Ba3Mg3AsP2H3 (R3)

This crystal was built from BaBePH (P3m1; itself a constructed crystal) by replacing 33.3% of the P by As in an ordered pattern, then replacing Be by Mg.

Our DFT code relaxed the cell in r2SCAN, with our DFT code's soft PAW datasets, plane waves to 500 eV, Gaussian smearing of 0.02 eV. That geometry also served for the hybrid HSE06 (VASP). A copy was also relaxed with PBEsol (our DFT code).

Computing times, on virtual CPUs of a shared AMD EPYC server
Method | k-points | One run
r2SCAN (our DFT code) | 4×4×4 | 42 s on 1 CPU
PBEsol (our DFT code) | 4×4×4 | 23 s on 1 CPU
PBE0 (VASP) | 2×2×2 | not given
HSE06 (VASP) | 2×2×2 | not given
One run is the wall time to compute the 12-atom cell from scratch, at fixed geometry with those k-points, plus any analysis of its bands, orbitals and charges, which differs between methods.

The formation energy's elemental references include orthorhombic P.

Property | Method and value
Band gap (eV) | r2SCAN gives 2.26, HSE06 gives 2.56, PBEsol gives 1.52
Formation energy (eV/atom) | r2SCAN gives −0.975, PBEsol gives −0.844
Volume per atom (Å³) | r2SCAN gives 21.75, PBEsol gives 20.59
Mean static permittivity | r2SCAN gives 14.2, PBEsol gives 15.7
Bulk modulus (GPa) | PBEsol gives 42
Harmonic-mean electron mass (m_e) | r2SCAN gives 0.417, PBEsol gives 0.297

In r2SCAN the gap is indirect; the valence edge is mainly P p, H s and As p. PBE0 typically makes a semiconductor's gap 0.5 eV too wide. The hybrid PBE0 in the program VASP disagrees on the band gap, giving 3.27 eV. BLYP in the program Quantum ESPRESSO disagrees on the volume per atom, giving 23.40 Å³.

At 0 K, r2SCAN finds no imaginary vibration at the zone centre.

The crystal is trigonal, R3 (No. 146, hexagonal axes), with a = 7.696 Å, c = 15.262 Å. Its sites are H 9b (0.3337, 0.3305, 0.0331); Mg 9b (0.3339, 0.3270, 0.1591); As 3a (0, 0, 0.5169); P 3a (0, 0, 0.8524), 3a (0, 0, 0.1853); Ba 9b (0.0026, 0.3352, 0.0032).